Relaxed structures: P63/m Nb3Te4(10-10) on P63/mmc Zr(0001)

4 cells of Nb3Te4(10-10) on 17 of Zr(0001), with [1-21-3] along [7-5-20]; the film is strained by +2.8% and −4.4% in the plane and +1.2% along its normal. The learned potential PET-MAD placed the film on the substrate, for up to three pairs of terminations. DFT then relaxed up to 6 Å on each side of the interface, with the rest of the substrate held and the rest of the film rigid, and the same atoms of each slab alone.

The interface (48 Nb, 64 Te and 85 Zr atoms), relaxed in r2SCAN+rVV10:
197
Lattice="-3.2363 11.2109 0 -11.3271 -8.4082 0 0 0 43.2" pbc="T T F"
Zr -11.339 -4.672 7.036
Zr -8.102 -4.672 7.036
Zr -12.957 -1.869 7.036
Zr -9.72 -1.869 7.036
Zr -6.484 -1.869 7.036
Zr -3.248 -1.869 7.036
Zr -11.339 0.934 7.036
Zr -8.102 0.934 7.036
Zr -4.866 0.934 7.036
Zr -1.63 0.934 7.036
Zr -12.957 3.737 7.036
Zr -9.72 3.737 7.036
Zr -6.484 3.737 7.036
Zr -3.248 3.737 7.036
Zr -8.102 6.539 7.036
Zr -4.866 6.539 7.036
Zr -3.248 9.342 7.036
Zr -11.326 -6.542 9.463
Zr -9.708 -3.739 9.463
Zr -6.472 -3.739 9.463
Zr -11.326 -0.936 9.463
Zr -8.09 -0.936 9.463
Zr -4.854 -0.936 9.463
Zr -1.617 -0.936 9.463
Zr -12.944 1.866 9.463
Zr -9.708 1.866 9.463
Zr -6.472 1.866 9.463
Zr -3.236 1.866 9.463
Zr -11.326 4.669 9.463
Zr -8.09 4.669 9.463
Zr -4.854 4.669 9.463
Zr -1.617 4.669 9.463
Zr -6.472 7.472 9.463
Zr -3.236 7.472 9.463
Zr -11.327 -4.671 12.071
Zr -8.091 -4.671 12.071
Zr -12.945 -1.869 12.071
Zr -9.709 -1.869 12.071
Zr -6.473 -1.869 12.071
Zr -3.236 -1.869 12.071
Zr -11.327 0.934 12.071
Zr -8.091 0.934 12.071
Zr -4.854 0.934 12.071
Zr -1.618 0.934 12.071
Zr -12.945 3.737 12.071
Zr -9.709 3.737 12.071
Zr -6.473 3.737 12.071
Zr -3.236 3.737 12.071
Zr -8.091 6.54 12.071
Zr -4.854 6.54 12.071
Zr -3.236 9.342 12.071
Zr -11.342 -6.483 14.483
Zr -1.402 -0.94 14.512
Zr -4.909 -0.754 14.497
Zr -11.27 4.57 14.544
Zr -9.77 -3.744 14.607
Zr -6.321 -3.555 14.65
Zr -6.583 1.915 14.648
Zr -3.22 1.987 14.599
Zr -5.013 4.659 14.59
Zr -6.49 7.27 14.562
Zr -11.272 -1.003 14.738
Zr -12.951 1.641 14.725
Zr -1.639 4.738 14.684
Zr -8.147 -0.935 14.788
Zr -9.776 1.924 14.846
Zr -8.301 4.701 14.831
Zr -3.354 7.381 14.942
Zr -3.129 -1.871 16.536
Zr -8.015 -4.783 16.796
Zr -13.055 3.712 16.885
Zr -1.668 0.819 16.964
Zr -4.787 1.147 16.999
Zr -3.44 4.148 17.031
Zr -6.525 3.891 17.13
Zr -11.459 -4.93 17.183
Zr -11.274 0.748 17.209
Zr -9.502 -2.236 17.291
Zr -12.895 -1.885 17.324
Zr -6.2 -1.532 17.297
Zr -8.104 1.008 17.265
Zr -7.877 6.711 17.296
Zr -9.864 3.914 17.596
Zr -3.194 9.377 17.577
Zr -4.9 6.875 17.822
Nb -3.594 -1.583 19.069
Nb -9.333 -5.627 19.205
Nb -6.66 -3.708 19.184
Te -2.392 2.701 19.261
Nb -0.313 0.746 19.435
Te -12.197 2.436 19.366
Te -11.126 -3.16 19.545
Te -8.131 -1.125 19.558
Te -5.281 0.653 19.694
Te -7.271 7.129 20.278
Te -4.348 9.366 20.462
Te -10.252 5.162 20.66
Nb -11.468 -5.603 20.992
Nb -8.66 -3.582 21.046
Nb -5.727 -1.744 20.98
Nb -2.809 0.483 20.954
Te -9.993 -1.531 22.625
Te -7.149 0.533 22.623
Te -4.276 2.626 22.588
Te -1.517 4.778 22.63
Te -9.608 -5.338 23.132
Te -3.904 -1.164 23.105
Te -1.038 0.983 23.101
Te -6.76 -3.246 23.162
Te -13.179 0.21 23.207
Te -10.378 2.315 23.202
Te -7.529 4.403 23.224
Te -4.706 6.513 23.226
Nb -10.163 5.061 23.708
Nb -7.339 7.135 23.707
Nb -4.485 9.248 23.694
Nb -12.992 2.915 23.753
Nb -11.77 -2.076 24.633
Nb -8.938 0.026 24.633
Nb -6.106 2.128 24.633
Nb -3.274 4.23 24.633
Nb -11.883 -5.046 24.844
Nb -9.051 -2.944 24.844
Nb -6.219 -0.842 24.844
Nb -3.387 1.26 24.844
Nb -13.881 1.108 25.794
Nb -11.049 3.21 25.794
Nb -8.217 5.312 25.794
Nb -5.385 7.414 25.794
Te -10.444 -7.344 26.241
Te -7.612 -5.241 26.241
Te -4.781 -3.139 26.241
Te -1.949 -1.037 26.241
Te -11.22 0.287 26.312
Te -8.388 2.389 26.312
Te -5.556 4.492 26.312
Te -2.725 6.594 26.312
Te -10.832 -3.459 26.883
Te -8 -1.357 26.883
Te -5.168 0.745 26.883
Te -2.336 2.847 26.883
Nb -12.255 -1.317 28.501
Nb -9.423 0.785 28.501
Nb -6.591 2.887 28.501
Nb -3.759 4.989 28.501
Te -13.862 0.958 28.811
Te -11.03 3.06 28.811
Te -8.198 5.162 28.811
Te -5.367 7.264 28.811
Te -9.993 -1.432 30.088
Te -7.161 0.67 30.088
Te -4.329 2.772 30.088
Te -1.498 4.874 30.088
Nb -11.596 0.845 30.396
Nb -8.764 2.947 30.396
Nb -5.933 5.049 30.396
Nb -3.101 7.151 30.396
Te -12.959 2.975 32.109
Te -10.127 5.077 32.109
Te -7.295 7.179 32.109
Te -4.464 9.281 32.109
Te -10.071 -4.424 32.442
Te -7.239 -2.322 32.442
Te -4.408 -0.22 32.442
Te -1.576 1.882 32.442
Te -12.573 -0.84 32.573
Te -9.741 1.262 32.573
Te -6.909 3.364 32.573
Te -4.078 5.466 32.573
Nb -9.89 -1.668 33.01
Nb -7.058 0.435 33.01
Nb -4.226 2.537 33.01
Nb -1.394 4.639 33.01
Nb -11.949 4.604 34.146
Nb -9.117 6.706 34.146
Nb -6.285 8.808 34.146
Nb -3.453 10.91 34.146
Nb -12.017 1.47 34.244
Nb -9.185 3.572 34.244
Nb -6.354 5.674 34.244
Nb -3.522 7.776 34.244
Nb -10.689 -3.646 34.992
Nb -7.857 -1.544 34.992
Nb -5.025 0.558 34.992
Nb -2.194 2.66 34.992
Te -10.468 -0.945 35.696
Te -7.636 1.157 35.696
Te -4.804 3.259 35.696
Te -1.972 5.361 35.696
Te -10.951 -6.397 35.936
Te -8.119 -4.295 35.936
Te -5.287 -2.192 35.936
Te -2.455 -0.09 35.936
Te -13.808 0.944 36.245
Te -10.976 3.046 36.245
Te -8.144 5.148 36.245
Te -5.313 7.25 36.245

The strained slab of P63/m Nb3Te4(10-10) alone (48 Nb and 64 Te atoms), relaxed in r2SCAN+rVV10:
112
Lattice="-3.2363 11.2109 0 -11.3271 -8.4082 0 0 0 33.6" pbc="T T F"
Te -13.531 3.555 7.405
Te -5.089 0.479 9.142
Nb -9.308 -5.86 9.221
Te -10.718 -3.559 9.178
Nb -6.51 -3.782 9.409
Nb -3.52 -1.694 9.366
Te -7.956 -1.519 9.373
Te -2.248 2.546 9.439
Nb -0.373 0.658 9.686
Te -10.314 5.056 10.753
Te -7.36 7.228 10.77
Te -4.353 9.422 10.774
Nb -11.231 -5.577 10.998
Nb -5.652 -1.598 11.003
Nb -3.078 0.299 11.03
Nb -8.573 -3.705 11.053
Te -9.957 -1.59 12.679
Te -7.112 0.519 12.675
Te -4.302 2.599 12.677
Te -1.463 4.754 12.696
Te -1.054 0.991 13.116
Te -6.759 -3.205 13.245
Te -9.581 -5.374 13.267
Te -3.933 -1.17 13.278
Te -13.172 0.193 13.325
Te -10.385 2.301 13.308
Te -7.523 4.38 13.338
Te -4.691 6.5 13.34
Nb -13.017 2.922 13.835
Nb -10.158 5.063 13.787
Nb -7.345 7.136 13.788
Nb -4.486 9.263 13.783
Nb -11.763 -2.084 14.72
Nb -8.931 0.018 14.72
Nb -6.1 2.12 14.72
Nb -3.268 4.222 14.72
Nb -11.876 -5.054 14.931
Nb -9.044 -2.952 14.931
Nb -6.213 -0.85 14.931
Nb -3.381 1.252 14.931
Nb -13.874 1.1 15.881
Nb -11.042 3.202 15.881
Nb -8.211 5.304 15.881
Nb -5.379 7.406 15.881
Te -10.438 -7.351 16.328
Te -7.606 -5.249 16.328
Te -4.774 -3.147 16.328
Te -1.942 -1.045 16.328
Te -11.213 0.28 16.399
Te -8.382 2.382 16.399
Te -5.55 4.484 16.399
Te -2.718 6.586 16.399
Te -10.825 -3.467 16.97
Te -7.993 -1.365 16.97
Te -5.161 0.737 16.97
Te -2.33 2.839 16.97
Nb -12.248 -1.325 18.588
Nb -9.416 0.777 18.588
Nb -6.584 2.879 18.588
Nb -3.753 4.981 18.588
Te -13.855 0.95 18.898
Te -11.024 3.052 18.898
Te -8.192 5.154 18.898
Te -5.36 7.256 18.898
Te -9.986 -1.44 20.175
Te -7.155 0.662 20.175
Te -4.323 2.764 20.175
Te -1.491 4.866 20.175
Nb -11.59 0.837 20.483
Nb -8.758 2.939 20.483
Nb -5.926 5.041 20.483
Nb -3.094 7.143 20.483
Te -12.952 2.967 22.196
Te -10.121 5.069 22.196
Te -7.289 7.171 22.196
Te -4.457 9.273 22.196
Te -10.065 -4.432 22.529
Te -7.233 -2.329 22.529
Te -4.401 -0.227 22.529
Te -1.569 1.875 22.529
Te -12.566 -0.848 22.66
Te -9.735 1.254 22.66
Te -6.903 3.356 22.66
Te -4.071 5.458 22.66
Nb -9.883 -1.675 23.097
Nb -7.051 0.427 23.097
Nb -4.22 2.529 23.097
Nb -1.388 4.631 23.097
Nb -11.942 4.596 24.233
Nb -9.11 6.698 24.233
Nb -6.278 8.8 24.233
Nb -3.447 10.902 24.233
Nb -12.011 1.462 24.331
Nb -9.179 3.564 24.331
Nb -6.347 5.666 24.331
Nb -3.515 7.768 24.331
Nb -10.682 -3.654 25.079
Nb -7.851 -1.552 25.079
Nb -5.019 0.55 25.079
Nb -2.187 2.652 25.079
Te -10.461 -0.953 25.783
Te -7.629 1.149 25.783
Te -4.798 3.251 25.783
Te -1.966 5.354 25.783
Te -10.944 -6.404 26.023
Te -8.112 -4.302 26.023
Te -5.281 -2.2 26.023
Te -2.449 -0.098 26.023
Te -13.801 0.936 26.332
Te -10.97 3.039 26.332
Te -8.138 5.141 26.332
Te -5.306 7.243 26.332

The interface (48 Nb, 64 Te and 85 Zr atoms), relaxed in r2SCAN+rVV10:
197
Lattice="-3.2363 11.2109 0 -11.3271 -8.4082 0 0 0 43.2" pbc="T T F"
Zr -11.339 -4.672 6.979
Zr -8.102 -4.672 6.979
Zr -12.957 -1.869 6.979
Zr -9.72 -1.869 6.979
Zr -6.484 -1.869 6.979
Zr -3.248 -1.869 6.979
Zr -11.339 0.934 6.979
Zr -8.102 0.934 6.979
Zr -4.866 0.934 6.979
Zr -1.63 0.934 6.979
Zr -12.957 3.737 6.979
Zr -9.72 3.737 6.979
Zr -6.484 3.737 6.979
Zr -3.248 3.737 6.979
Zr -8.102 6.539 6.979
Zr -4.866 6.539 6.979
Zr -3.248 9.342 6.979
Zr -11.326 -6.542 9.406
Zr -9.708 -3.739 9.406
Zr -6.472 -3.739 9.406
Zr -11.326 -0.936 9.406
Zr -8.09 -0.936 9.406
Zr -4.854 -0.936 9.406
Zr -1.617 -0.936 9.406
Zr -12.944 1.866 9.406
Zr -9.708 1.866 9.406
Zr -6.472 1.866 9.406
Zr -3.236 1.866 9.406
Zr -11.326 4.669 9.406
Zr -8.09 4.669 9.406
Zr -4.854 4.669 9.406
Zr -1.617 4.669 9.406
Zr -6.472 7.472 9.406
Zr -3.236 7.472 9.406
Zr -11.327 -4.671 12.014
Zr -8.091 -4.671 12.014
Zr -12.945 -1.869 12.014
Zr -9.709 -1.869 12.014
Zr -6.473 -1.869 12.014
Zr -3.236 -1.869 12.014
Zr -11.327 0.934 12.014
Zr -8.091 0.934 12.014
Zr -4.854 0.934 12.014
Zr -1.618 0.934 12.014
Zr -12.945 3.737 12.014
Zr -9.709 3.737 12.014
Zr -6.473 3.737 12.014
Zr -3.236 3.737 12.014
Zr -8.091 6.54 12.014
Zr -4.854 6.54 12.014
Zr -3.236 9.342 12.014
Zr -11.428 -6.411 14.518
Zr -6.514 -3.693 14.501
Zr -12.801 1.745 14.494
Zr -11.13 4.737 14.504
Zr -6.528 7.513 14.528
Zr -9.767 -3.773 14.569
Zr -11.386 -0.978 14.639
Zr -8.12 -0.92 14.626
Zr -4.801 -0.817 14.592
Zr -1.455 -0.839 14.564
Zr -9.676 1.85 14.646
Zr -6.509 1.856 14.573
Zr -3.233 1.958 14.64
Zr -8.04 4.578 14.599
Zr -4.875 4.664 14.686
Zr -1.648 4.737 14.684
Zr -3.306 7.469 14.676
Zr -12.938 3.749 16.597
Zr -3.04 -1.804 16.934
Zr -8.21 6.389 16.939
Zr -8.227 -4.671 17
Zr -6.325 -1.977 16.972
Zr -9.743 -1.952 17.134
Zr -1.602 0.979 17.129
Zr -4.885 1.137 17.107
Zr -5.073 6.629 17.07
Zr -2.98 9.485 17.058
Zr -11.389 -4.666 17.201
Zr -11.136 0.807 17.233
Zr -9.773 3.628 17.194
Zr -6.476 3.621 17.216
Zr -13.007 -1.804 17.276
Zr -7.982 0.756 17.282
Zr -3.242 3.844 17.301
Te -7.323 7.931 19.234
Te -10.026 5.747 19.345
Te -12.935 3.725 19.388
Te -4.544 10.113 19.368
Te -7.361 -1.322 19.549
Te -9.852 -3.738 19.593
Te -1.594 2.692 19.636
Te -3.799 5.871 19.573
Te -12.7 0.015 19.684
Te -9.617 1.892 19.664
Te -4.365 0.411 19.777
Te -6.901 4.287 19.951
Nb -10.112 -0.889 20.119
Nb -12.414 -2.824 20.163
Nb -6.891 1.522 20.227
Nb -4.37 3.21 20.25
Nb -14.009 2.207 21.392
Nb -11.185 4.257 21.4
Nb -8.31 6.446 21.396
Nb -5.587 8.515 21.364
Nb -10.647 -6.014 21.519
Nb -7.769 -3.97 21.523
Nb -5.02 -1.828 21.498
Nb -2.128 0.357 21.555
Nb -11.869 -0.969 22.301
Nb -9.012 1.142 22.305
Nb -3.313 5.326 22.268
Nb -6.162 3.21 22.429
Te -9.221 -1.597 22.692
Te -12.025 -3.707 22.774
Te -6.4 0.476 22.794
Te -3.519 2.609 22.848
Te -11.663 1.906 22.931
Te -8.841 4.021 22.947
Te -5.961 6.141 22.927
Te -3.215 8.21 22.898
Te -3.217 -1.254 23.542
Te -8.855 -5.477 23.563
Te -6.042 -3.361 23.588
Te -0.344 0.843 23.596
Nb -13.457 1.415 25.097
Nb -10.625 3.517 25.097
Nb -7.794 5.619 25.097
Nb -4.962 7.721 25.097
Te -11.85 -0.86 25.407
Te -9.018 1.242 25.407
Te -6.186 3.344 25.407
Te -3.354 5.446 25.407
Te -12.887 3.632 26.684
Te -10.055 5.734 26.684
Te -7.224 7.836 26.684
Te -4.392 9.938 26.684
Nb -11.284 1.355 26.992
Nb -8.452 3.457 26.992
Nb -5.62 5.559 26.992
Nb -2.789 7.661 26.992
Te -12.693 -2.889 28.61
Te -9.861 -0.787 28.61
Te -7.029 1.315 28.61
Te -4.198 3.417 28.61
Te -9.473 -4.667 29.249
Te -6.642 -2.564 29.249
Te -3.81 -0.463 29.249
Te -13.078 0.857 29.183
Te -0.978 1.64 29.249
Te -10.246 2.959 29.183
Te -7.415 5.061 29.183
Te -4.583 7.163 29.183
Nb -12.908 3.786 29.696
Nb -10.076 5.888 29.696
Nb -7.244 7.99 29.696
Nb -4.413 10.092 29.696
Nb -10.908 -2.381 30.65
Nb -8.076 -0.279 30.65
Nb -5.244 1.823 30.65
Nb -2.413 3.925 30.65
Nb -10.795 0.589 30.861
Nb -7.963 2.691 30.861
Nb -5.131 4.793 30.861
Nb -2.3 6.895 30.861
Nb -8.786 -5.541 31.819
Nb -5.954 -3.439 31.819
Nb -3.122 -1.337 31.819
Nb -0.291 0.765 31.819
Te -11.459 -4.742 32.328
Te -8.627 -2.64 32.328
Te -5.796 -0.538 32.328
Te -2.964 1.564 32.328
Te -12.219 2.926 32.275
Te -9.388 5.028 32.275
Te -6.556 7.13 32.275
Te -3.724 9.232 32.275
Te -11.842 -0.973 32.893
Te -9.01 1.129 32.893
Te -6.179 3.231 32.893
Te -3.347 5.333 32.893
Nb -10.416 -3.147 34.56
Nb -7.585 -1.045 34.56
Nb -4.753 1.058 34.56
Nb -1.921 3.159 34.56
Te -8.737 -5.485 34.883
Te -5.905 -3.383 34.883
Te -3.073 -1.281 34.883
Te -0.241 0.821 34.883
Nb -11.137 -5.193 36.21
Nb -8.305 -3.09 36.21
Te -12.703 -3.007 36.239
Nb -5.473 -0.989 36.21
Te -9.871 -0.905 36.239
Nb -2.641 1.114 36.21
Te -7.039 1.197 36.239
Te -4.208 3.299 36.239

The strained slab of P63/m Nb3Te4(10-10) alone (48 Nb and 64 Te atoms), relaxed in r2SCAN+rVV10:
112
Lattice="-3.2363 11.2109 0 -11.3271 -8.4082 0 0 0 30.24" pbc="T T F"
Te -10.027 5.823 6.55
Te -7.195 7.925 6.55
Te -4.363 10.027 6.55
Te -12.859 3.721 6.55
Te -9.984 -3.675 6.926
Te -7.153 -1.573 6.927
Te -4.321 0.529 6.926
Te -1.489 2.631 6.927
Te -12.332 -0.302 7.199
Te -9.5 1.8 7.199
Te -6.668 3.902 7.199
Te -3.836 6.004 7.199
Nb -12.545 -3.021 7.881
Nb -9.714 -0.919 7.881
Nb -6.882 1.183 7.881
Nb -4.05 3.285 7.881
Nb -13.875 2.096 8.569
Nb -11.043 4.199 8.569
Nb -8.212 6.3 8.569
Nb -5.38 8.403 8.569
Nb -10.572 -6.028 8.69
Nb -7.74 -3.926 8.689
Nb -4.908 -1.824 8.69
Nb -2.077 0.278 8.689
Nb -11.761 -1.067 9.859
Nb -8.929 1.035 9.859
Nb -6.097 3.137 9.859
Nb -3.265 5.239 9.859
Te -11.611 1.885 10.276
Te -8.78 3.987 10.276
Te -5.948 6.089 10.276
Te -3.116 8.191 10.276
Te -11.927 -3.84 10.413
Te -9.096 -1.738 10.413
Te -6.264 0.364 10.413
Te -3.432 2.466 10.413
Te -8.743 -5.56 10.74
Te -5.912 -3.458 10.74
Te -3.08 -1.356 10.741
Te -0.248 0.746 10.74
Nb -13.457 1.453 12.473
Nb -10.625 3.555 12.473
Nb -7.793 5.657 12.473
Nb -4.962 7.759 12.473
Te -11.849 -0.822 12.782
Te -9.018 1.28 12.782
Te -6.186 3.382 12.782
Te -3.354 5.484 12.782
Te -12.887 3.67 14.059
Te -10.055 5.772 14.059
Te -7.223 7.875 14.059
Te -4.391 9.976 14.059
Nb -11.284 1.393 14.367
Nb -8.452 3.495 14.367
Nb -5.62 5.597 14.367
Nb -2.788 7.699 14.367
Te -12.693 -2.851 15.985
Te -9.861 -0.749 15.985
Te -7.029 1.353 15.985
Te -4.197 3.455 15.985
Te -9.473 -4.628 16.624
Te -6.641 -2.526 16.624
Te -3.81 -0.424 16.624
Te -13.078 0.895 16.559
Te -0.978 1.678 16.624
Te -10.246 2.997 16.559
Te -7.414 5.099 16.559
Te -4.583 7.201 16.559
Nb -12.908 3.824 17.072
Nb -10.076 5.926 17.072
Nb -7.244 8.028 17.072
Nb -4.412 10.13 17.072
Nb -10.908 -2.343 18.025
Nb -8.076 -0.241 18.025
Nb -5.244 1.861 18.025
Nb -2.412 3.964 18.025
Nb -10.795 0.627 18.236
Nb -7.963 2.729 18.236
Nb -5.131 4.831 18.236
Nb -2.299 6.933 18.236
Nb -8.786 -5.503 19.194
Nb -5.954 -3.401 19.194
Nb -3.122 -1.299 19.194
Nb -0.29 0.803 19.194
Te -11.459 -4.704 19.704
Te -8.627 -2.602 19.704
Te -5.795 -0.5 19.704
Te -2.964 1.602 19.704
Te -12.219 2.964 19.65
Te -9.387 5.066 19.65
Te -6.556 7.168 19.65
Te -3.724 9.27 19.65
Te -11.842 -0.935 20.269
Te -9.01 1.167 20.269
Te -6.178 3.269 20.269
Te -3.347 5.371 20.269
Nb -10.416 -3.108 21.935
Nb -7.584 -1.006 21.935
Nb -4.753 1.096 21.935
Nb -1.921 3.198 21.935
Te -11.568 -7.549 22.258
Te -8.736 -5.447 22.258
Te -5.904 -3.345 22.258
Te -3.073 -1.243 22.258
Nb -11.136 -5.155 23.586
Nb -8.305 -3.052 23.586
Te -12.703 -2.969 23.615
Nb -5.473 -0.95 23.586
Te -9.871 -0.867 23.615
Te -7.039 1.235 23.615
Nb -2.641 1.152 23.586
Te -4.207 3.337 23.615
